Relaxed surfaces of GeSe2 (I-42d)

Miller indices refer to the conventional cell with roughly a = 5.8 Å, c = 9.6 Å. A slab's termination, or an adsorbate's site, needn't be the most stable one. Unless it was free, the lattice is the bulk crystal's, which may come from another functional.

A (112) slab (10 Ge and 20 Se atoms), relaxed in r2SCAN+rVV10 with the first 12 atoms held:
30
Lattice="6.3236 0 0 0 8.1966 0 0 0 29.4898" pbc="T T F"
Se 3.769 2.059 13.176
Se 0.594 4.109 13.192
Se 3.755 6.137 13.192
Se 0.607 8.186 13.176
Ge 4.679 4.098 13.965
Ge 1.517 6.147 13.965
Se 4.261 0.01 16.313
Se 1.099 2.039 16.313
Se 4.274 4.088 16.298
Se 1.113 6.158 16.298
Ge 2.023 0 17.086
Ge 5.185 2.049 17.086
Se 0.281 3.867 7.003
Se 3.336 6.141 7.2
Ge 4.123 3.711 7.273
Ge 1.511 5.282 8.337
Se 3.56 4.119 9.723
Se 0.05 6.289 9.859
Se 3.274 0.05 10.022
Se 0.088 2.013 10.086
Ge 1.064 0 10.854
Ge 4.15 2.08 10.851
Se 4.78 6.121 18.941
Se 4.826 2.145 19.428
Se 1.632 8.133 19.444
Se 1.635 4.038 19.702
Ge 5.639 4.296 20.117
Ge 2.713 6.126 20.091
Se 4.667 4.31 22.328
Se 3.487 6.328 22.34

A (100) slab (20 Ge and 40 Se atoms), relaxed in r2SCAN+rVV10:
60
Lattice="9.6315 0 0 0 11.5917 0 0 0 28.3897" pbc="T T F"
Se 1.258 0.244 7.017
Se 1.051 7.206 7.052
Se 3.1 10.394 7.1
Se 0.15 3.604 7.261
Ge 2.528 3.815 8.216
Ge 2.143 8.721 8.481
Ge 0.108 5.57 8.552
Se 7.912 6.873 9.334
Ge 0.947 0.362 9.377
Se 3.882 7.469 9.476
Se 3.172 1.574 9.587
Se 5.765 4.045 9.816
Se 8.598 1.563 9.87
Se 6.155 10.264 9.853
Se 1.544 4.911 10.228
Se 0.819 9.751 10.174
Ge 7.005 5.641 11.127
Ge 4.853 8.782 11.182
Ge 7.33 0.094 11.326
Ge 4.544 2.666 11.318
Se 8.317 4.34 12.623
Se 5.925 7.178 12.566
Se 5.918 1.376 12.745
Se 1.271 7.234 12.705
Se 3.66 10.12 12.743
Se 1.038 1.441 12.848
Se 3.576 4.259 12.767
Se 8.351 10.191 12.871
Ge 9.551 5.805 14.029
Ge 2.302 2.898 14.195
Ge 2.414 8.694 14.195
Ge 9.551 11.582 14.36
Se 1.038 4.355 15.541
Se 8.351 7.196 15.519
Se 3.576 1.537 15.623
Se 5.918 4.42 15.645
Se 3.66 7.267 15.646
Se 1.271 10.153 15.684
Se 8.317 1.456 15.766
Se 5.925 10.21 15.824
Ge 4.544 3.13 17.071
Ge 7.33 5.702 17.064
Ge 4.853 8.606 17.208
Ge 7.005 0.155 17.263
Se 1.544 0.885 18.162
Se 0.819 7.637 18.216
Se 8.598 4.233 18.52
Se 6.155 7.124 18.537
Se 5.765 1.751 18.574
Se 3.172 4.221 18.803
Se 3.882 9.918 18.914
Ge 0.947 5.434 19.012
Se 7.912 10.515 19.056
Ge 0.108 0.226 19.837
Ge 2.143 8.666 19.909
Ge 2.528 1.981 20.174
Se 0.15 2.191 21.129
Se 3.1 6.993 21.29
Se 1.051 10.181 21.338
Se 1.258 5.552 21.373

A (112) slab (20 Ge and 40 Se atoms), relaxed in r2SCAN+rVV10 with the first 24 atoms held:
60
Lattice="8.1966 0 0 0 12.6472 0 0 0 29.5055" pbc="T T F"
Se 2.059 2.555 13.192
Se 6.137 2.568 13.208
Se 4.109 5.73 13.208
Se 8.186 5.717 13.192
Se 2.059 8.878 13.192
Se 6.137 8.892 13.208
Se 8.186 12.04 13.192
Se 4.109 12.054 13.208
Ge 4.098 1.645 13.98
Ge 6.147 4.806 13.98
Ge 4.098 7.968 13.98
Ge 6.147 11.13 13.98
Se 4.088 2.049 16.313
Se 0.01 2.063 16.329
Se 2.039 5.224 16.329
Se 6.158 5.211 16.313
Se 0.01 8.386 16.329
Se 4.088 8.373 16.313
Se 2.039 11.548 16.329
Se 6.158 11.535 16.313
Ge 2.049 1.139 17.101
Ge 0 4.301 17.101
Ge 2.049 7.463 17.101
Ge 0 10.624 17.101
Se 2.753 3.298 6.296
Se 7.283 6.543 6.252
Se 4.064 12.507 7
Se 6.418 2.829 7.097
Se 6.445 8.739 7.13
Se 3.575 5.416 7.171
Ge 5.938 5.078 7.465
Ge 4.204 2.114 7.689
Ge 5.589 11.172 8.259
Ge 4.693 7.719 8.41
Se 5.997 5.83 9.84
Se 6.298 0.048 9.943
Se 4.156 2.771 9.992
Se 0.101 3.087 10.047
Se 1.979 6.277 10.027
Se 4.111 9.465 9.982
Se 0.03 9.365 10.092
Se 2.016 12.494 10.118
Ge 8.168 5.32 10.849
Ge 2.083 2.09 10.871
Ge 2.077 8.497 10.868
Ge 8.167 11.601 10.875
Se 4.165 11.03 19.052
Se 6.165 1.636 19.263
Se 4.193 4.681 19.431
Se 8.179 4.678 19.41
Se 2.27 8.018 19.424
Se 0.01 10.953 19.45
Se 2.129 1.527 19.452
Ge 4.289 6.893 19.687
Ge 4.236 0.574 20.005
Ge 6.038 10.347 20.237
Se 6.271 7.919 20.253
Ge 6.267 3.693 20.633
Se 4.113 0.006 22.327
Se 6.137 11.489 22.35

A (101) slab (12 Ge and 24 Se atoms), relaxed in r2SCAN+rVV10:
36
Lattice="5.7959 0 0 0 11.2409 0 0 0 28.7982" pbc="T T F"
Se 0.668 7.105 6.892
Se 4.399 10.041 8.048
Se 1.478 5.146 8.182
Ge 5.711 8.219 8.786
Se 1.615 0.944 9.268
Ge 2.556 3.096 9.597
Se 4.212 6.732 9.891
Ge 2.974 10.367 9.91
Ge 5.742 4.981 10.027
Se 4.765 2.809 10.306
Se 1.473 8.644 10.548
Se 4.403 10.616 11.781
Se 1.479 5.054 11.883
Se 1.549 1.424 13.112
Se 4.45 7.07 13.3
Ge 2.991 10.869 13.666
Ge 0.105 5.274 13.829
Se 4.461 3.486 14.399
Se 1.577 9.106 14.399
Ge 0.105 1.697 14.969
Ge 2.991 7.343 15.133
Se 4.45 11.142 15.498
Se 1.549 5.547 15.686
Se 1.479 1.917 16.916
Se 4.403 7.596 17.017
Se 1.473 9.568 18.251
Se 4.765 4.162 18.492
Ge 5.742 1.99 18.772
Se 4.212 0.239 18.908
Ge 2.974 7.845 18.888
Ge 2.556 3.875 19.201
Se 1.615 6.027 19.53
Ge 5.711 9.993 20.012
Se 1.478 1.826 20.616
Se 4.399 8.171 20.75
Se 0.668 11.107 21.906

A (110) slab (16 Ge and 32 Se atoms), relaxed in r2SCAN+rVV10:
48
Lattice="8.1966 0 0 0 9.6315 0 0 0 30.2932" pbc="T T F"
Se 5.583 2.732 7.495
Se 2.842 5.249 7.493
Se 0.76 8.133 7.477
Ge 4.6 4.473 8.861
Se 2.072 1.435 8.978
Se 6.313 6.166 8.973
Ge 0.086 0.128 9.074
Se 6.054 1.055 9.074
Ge 1.845 6.733 9.156
Ge 2.131 2.619 11.007
Se 0.101 3.838 10.995
Ge 6.192 7.329 11.025
Se 4.132 3.881 11.096
Se 4.113 8.495 11.053
Se 8.111 8.71 11.218
Se 2.077 1.373 13.027
Ge 4.1 0.141 13.065
Se 6.145 1.343 13.107
Ge 0.012 4.96 13.084
Se 6.168 6.147 13.076
Se 2.044 6.175 13.112
Ge 6.132 2.55 15.138
Se 8.188 3.731 15.107
Se 4.091 8.591 15.117
Se 4.106 3.775 15.176
Ge 2.065 7.366 15.155
Se 0.008 8.547 15.187
Ge 8.184 0.145 17.209
Se 2.028 1.332 17.218
Se 6.153 1.359 17.182
Ge 4.097 4.956 17.228
Se 2.052 6.158 17.186
Se 6.119 6.189 17.266
Se 0.085 3.894 19.075
Se 4.084 3.679 19.24
Se 4.064 8.697 19.197
Ge 2.005 2.514 19.269
Ge 6.065 7.435 19.286
Se 8.096 8.654 19.298
Ge 6.352 1.918 21.137
Ge 8.111 4.944 21.219
Se 2.142 5.871 21.219
Se 1.884 1.35 21.32
Se 6.124 6.251 21.315
Ge 3.597 9.289 21.433
Se 5.355 0.433 22.8
Se 7.437 3.318 22.816
Se 2.613 7.548 22.798
